Relaxed structures: CaMgAg2Au3

In CaMgAg2Au3, every Ca atom was replaced by Li, Sc, Sr or Ba. Each began in the structure of CaMgAg2Au3, and the atoms and the lattice relaxed within its symmetry.

CaMgAg2Au3 (C2), relaxed in N12 (VASP):
{"group": "C2", "cell": {"a": 5.38, "b": 10.039, "c": 5.625, "beta": 117.14}, "sites": [["Ag", "2a", 0, 0.3036, 0], ["Ag", "2b", 0, 0.2492, 0.5], ["Au", "2a", 0, 0.6987, 0], ["Au", "4c", 0.1998, 0.4992, 0.3959], ["Ca", "2a", 0, 0.9996, 0], ["Mg", "2b", 0, 0.7507, 0.5]]}

CaMgAg2Au3 (C2), relaxed in r2SCAN+SOC (our DFT code):
{"group": "C2", "cell": {"a": 5.378, "b": 10.031, "c": 5.632, "beta": 116.87}, "sites": [["Ag", "2a", 0, 0.3048, 0], ["Ag", "2b", 0, 0.2496, 0.5], ["Au", "2a", 0, 0.6967, 0], ["Au", "4c", 0.2014, 0.4997, 0.3982], ["Ca", "2a", 0, 0.9981, 0], ["Mg", "2b", 0, 0.7514, 0.5]]}

LiMgAg2Au3 (C2), relaxed in PBEsol (our DFT code):
{"group": "C2", "cell": {"a": 5.394, "b": 9.624, "c": 5.498, "beta": 118.41}, "sites": [["Ag", "2a", 0, 0.3009, 0], ["Ag", "2b", 0, 0.2507, 0.5], ["Au", "2a", 0, 0.7011, 0], ["Au", "4c", 0.2121, 0.5007, 0.4217], ["Li", "2a", 0, 0.9942, 0], ["Mg", "2b", 0, 0.7517, 0.5]]}

LiMgAg2Au3 (C2), relaxed in N12 (VASP):
{"group": "C2", "cell": {"a": 5.458, "b": 9.645, "c": 5.521, "beta": 118.44}, "sites": [["Ag", "2a", 0, 0.3006, 0], ["Ag", "2b", 0, 0.2503, 0.5], ["Au", "2a", 0, 0.7017, 0], ["Au", "4c", 0.2149, 0.5004, 0.427], ["Li", "2a", 0, 0.9954, 0], ["Mg", "2b", 0, 0.7512, 0.5]]}

LiMgAg2Au3 (C2), relaxed in HSE06 (our DFT code):
{"group": "C2", "cell": {"a": 5.463, "b": 9.751, "c": 5.57, "beta": 118.13}, "sites": [["Ag", "2a", 0, 0.3027, 0], ["Ag", "2b", 0, 0.2511, 0.5], ["Au", "2a", 0, 0.6991, 0], ["Au", "4c", 0.2149, 0.5013, 0.4267], ["Li", "2a", 0, 0.9924, 0], ["Mg", "2b", 0, 0.7522, 0.5]]}

LiMgAg2Au3 (C2), relaxed in HSE12s (our DFT code):
{"group": "C2", "cell": {"a": 5.474, "b": 9.768, "c": 5.577, "beta": 118.05}, "sites": [["Ag", "2a", 0, 0.3033, 0], ["Ag", "2b", 0, 0.2511, 0.5], ["Au", "2a", 0, 0.6985, 0], ["Au", "4c", 0.2152, 0.5013, 0.427], ["Li", "2a", 0, 0.9921, 0], ["Mg", "2b", 0, 0.7522, 0.5]]}

ScMgAg2Au3 (C2), relaxed in PBEsol (our DFT code):
{"group": "C2", "cell": {"a": 5.281, "b": 9.81, "c": 5.489, "beta": 117.68}, "sites": [["Ag", "2a", 0, 0.3019, 0], ["Ag", "2b", 0, 0.2507, 0.5], ["Au", "2a", 0, 0.7018, 0], ["Au", "4c", 0.2033, 0.5003, 0.4027], ["Mg", "2b", 0, 0.7511, 0.5], ["Sc", "2a", 0, 0.9938, 0]]}

ScMgAg2Au3 (C2), relaxed in N12 (VASP):
{"group": "C2", "cell": {"a": 5.305, "b": 9.85, "c": 5.504, "beta": 117.51}, "sites": [["Ag", "2a", 0, 0.3014, 0], ["Ag", "2b", 0, 0.2504, 0.5], ["Au", "2a", 0, 0.702, 0], ["Au", "4c", 0.2026, 0.4999, 0.4005], ["Mg", "2b", 0, 0.7508, 0.5], ["Sc", "2a", 0, 0.9955, 0]]}

ScMgAg2Au3 (C2), relaxed in HSE06 (our DFT code):
{"group": "C2", "cell": {"a": 5.35, "b": 9.919, "c": 5.52, "beta": 117.02}, "sites": [["Ag", "2a", 0, 0.3031, 0], ["Ag", "2b", 0, 0.2505, 0.5], ["Au", "2a", 0, 0.7009, 0], ["Au", "4c", 0.206, 0.5006, 0.4058], ["Mg", "2b", 0, 0.7518, 0.5], ["Sc", "2a", 0, 0.9926, 0]]}

ScMgAg2Au3 (C2), relaxed in HSE12s (our DFT code):
{"group": "C2", "cell": {"a": 5.356, "b": 9.931, "c": 5.52, "beta": 116.89}, "sites": [["Ag", "2a", 0, 0.3034, 0], ["Ag", "2b", 0, 0.2503, 0.5], ["Au", "2a", 0, 0.7006, 0], ["Au", "4c", 0.2063, 0.5006, 0.4062], ["Mg", "2b", 0, 0.7519, 0.5], ["Sc", "2a", 0, 0.9927, 0]]}

SrMgAg2Au3 (C2), relaxed in PBEsol (our DFT code):
{"group": "C2", "cell": {"a": 5.387, "b": 10.12, "c": 5.696, "beta": 117.23}, "sites": [["Ag", "2a", 0, 0.3057, 0], ["Ag", "2b", 0, 0.2496, 0.5], ["Au", "2a", 0, 0.696, 0], ["Au", "4c", 0.1974, 0.4992, 0.3924], ["Mg", "2b", 0, 0.7505, 0.5], ["Sr", "2a", 0, 0.9997, 0]]}

SrMgAg2Au3 (C2), relaxed in N12 (VASP):
{"group": "C2", "cell": {"a": 5.428, "b": 10.195, "c": 5.722, "beta": 117.25}, "sites": [["Ag", "2a", 0, 0.305, 0], ["Ag", "2b", 0, 0.2493, 0.5], ["Au", "2a", 0, 0.6971, 0], ["Au", "4c", 0.1964, 0.499, 0.3907], ["Mg", "2b", 0, 0.7503, 0.5], ["Sr", "2a", 0, 0.0003, 0]]}

SrMgAg2Au3 (C2), relaxed in HSE06 (our DFT code):
{"group": "C2", "cell": {"a": 5.47, "b": 10.29, "c": 5.776, "beta": 116.89}, "sites": [["Ag", "2a", 0, 0.3065, 0], ["Ag", "2b", 0, 0.2495, 0.5], ["Au", "2a", 0, 0.695, 0], ["Au", "4c", 0.1976, 0.4994, 0.3918], ["Mg", "2b", 0, 0.751, 0.5], ["Sr", "2a", 0, 0.9991, 0]]}

SrMgAg2Au3 (C2), relaxed in HSE12s (our DFT code):
{"group": "C2", "cell": {"a": 5.479, "b": 10.302, "c": 5.784, "beta": 116.81}, "sites": [["Ag", "2a", 0, 0.3068, 0], ["Ag", "2b", 0, 0.2496, 0.5], ["Au", "2a", 0, 0.6946, 0], ["Au", "4c", 0.1979, 0.4995, 0.3922], ["Mg", "2b", 0, 0.751, 0.5], ["Sr", "2a", 0, 0.9991, 0]]}

BaMgAg2Au3 (C2), relaxed in PBEsol (our DFT code):
{"group": "C2", "cell": {"a": 5.466, "b": 10.252, "c": 5.787, "beta": 117.26}, "sites": [["Ag", "2a", 0, 0.307, 0], ["Ag", "2b", 0, 0.2499, 0.5], ["Au", "2a", 0, 0.6949, 0], ["Au", "4c", 0.1957, 0.499, 0.3895], ["Ba", "2a", 0, 0.0001, 0], ["Mg", "2b", 0, 0.7502, 0.5]]}

BaMgAg2Au3 (C2), relaxed in N12 (VASP):
{"group": "C2", "cell": {"a": 5.502, "b": 10.342, "c": 5.829, "beta": 117.26}, "sites": [["Ag", "2a", 0, 0.307, 0], ["Ag", "2b", 0, 0.2497, 0.5], ["Au", "2a", 0, 0.6953, 0], ["Au", "4c", 0.1947, 0.4988, 0.3881], ["Ba", "2a", 0, 0.0006, 0], ["Mg", "2b", 0, 0.7498, 0.5]]}

BaMgAg2Au3 (C2), relaxed in r2SCAN+SOC (our DFT code):
{"group": "C2", "cell": {"a": 5.527, "b": 10.324, "c": 5.845, "beta": 117.0}, "sites": [["Ag", "2a", 0, 0.3081, 0], ["Ag", "2b", 0, 0.2501, 0.5], ["Au", "2a", 0, 0.6935, 0], ["Au", "4c", 0.1957, 0.4991, 0.3897], ["Ba", "2a", 0, 0.9999, 0], ["Mg", "2b", 0, 0.7501, 0.5]]}

BaMgAg2Au3 (C2), relaxed in HSE06 (our DFT code):
{"group": "C2", "cell": {"a": 5.559, "b": 10.437, "c": 5.89, "beta": 117.09}, "sites": [["Ag", "2a", 0, 0.308, 0], ["Ag", "2b", 0, 0.2502, 0.5], ["Au", "2a", 0, 0.6936, 0], ["Au", "4c", 0.1958, 0.4993, 0.3897], ["Ba", "2a", 0, 0.9997, 0], ["Mg", "2b", 0, 0.7499, 0.5]]}

BaMgAg2Au3 (C2), relaxed in HSE12s (our DFT code):
{"group": "C2", "cell": {"a": 5.57, "b": 10.454, "c": 5.904, "beta": 117.06}, "sites": [["Ag", "2a", 0, 0.3082, 0], ["Ag", "2b", 0, 0.2503, 0.5], ["Au", "2a", 0, 0.6932, 0], ["Au", "4c", 0.1958, 0.4994, 0.3897], ["Ba", "2a", 0, 0.9997, 0], ["Mg", "2b", 0, 0.7498, 0.5]]}

SrMgAg2Au3 (C2), held on the lattice of CaMgAg2Au3, relaxed in r2SCAN (our DFT code):
{"group": "C2", "cell": {"a": 5.391, "b": 10.079, "c": 5.632, "beta": 116.83}, "sites": [["Ag", "2a", 0, 0.3048, 0], ["Ag", "2b", 0, 0.2486, 0.5], ["Au", "2a", 0, 0.6977, 0], ["Au", "4c", 0.1977, 0.4988, 0.3924], ["Mg", "2b", 0, 0.751, 0.5], ["Sr", "2a", 0, 0.0004, 0]]}

SrMgAg2Au3 (C2), held on the lattice of CaMgAg2Au3, relaxed in PBEsol (our DFT code):
{"group": "C2", "cell": {"a": 5.336, "b": 9.991, "c": 5.605, "beta": 117.19}, "sites": [["Ag", "2a", 0, 0.3048, 0], ["Ag", "2b", 0, 0.2493, 0.5], ["Au", "2a", 0, 0.697, 0], ["Au", "4c", 0.1978, 0.4991, 0.393], ["Mg", "2b", 0, 0.7507, 0.5], ["Sr", "2a", 0, 0, 0]]}

SrMgAg2Au3 (C2), held on the lattice of CaMgAg2Au3, relaxed in N12 (VASP):
{"group": "C2", "cell": {"a": 5.38, "b": 10.039, "c": 5.625, "beta": 117.14}, "sites": [["Ag", "2a", 0, 0.3043, 0], ["Ag", "2b", 0, 0.2489, 0.5], ["Au", "2a", 0, 0.6978, 0], ["Au", "4c", 0.1972, 0.4988, 0.3916], ["Mg", "2b", 0, 0.7505, 0.5], ["Sr", "2a", 0, 0.0007, 0]]}

SrMgAg2Au3 (C2), held on the lattice of CaMgAg2Au3, relaxed in HSE06 (our DFT code):
{"group": "C2", "cell": {"a": 5.41, "b": 10.148, "c": 5.682, "beta": 116.94}, "sites": [["Ag", "2a", 0, 0.3055, 0], ["Ag", "2b", 0, 0.2492, 0.5], ["Au", "2a", 0, 0.696, 0], ["Au", "4c", 0.1979, 0.4993, 0.3925], ["Mg", "2b", 0, 0.7511, 0.5], ["Sr", "2a", 0, 0.9995, 0]]}

SrMgAg2Au3 (C2), held on the lattice of CaMgAg2Au3, relaxed in HSE12s (our DFT code):
{"group": "C2", "cell": {"a": 5.416, "b": 10.168, "c": 5.686, "beta": 116.8}, "sites": [["Ag", "2a", 0, 0.3058, 0], ["Ag", "2b", 0, 0.2492, 0.5], ["Au", "2a", 0, 0.6956, 0], ["Au", "4c", 0.1981, 0.4994, 0.3927], ["Mg", "2b", 0, 0.7512, 0.5], ["Sr", "2a", 0, 0.9994, 0]]}
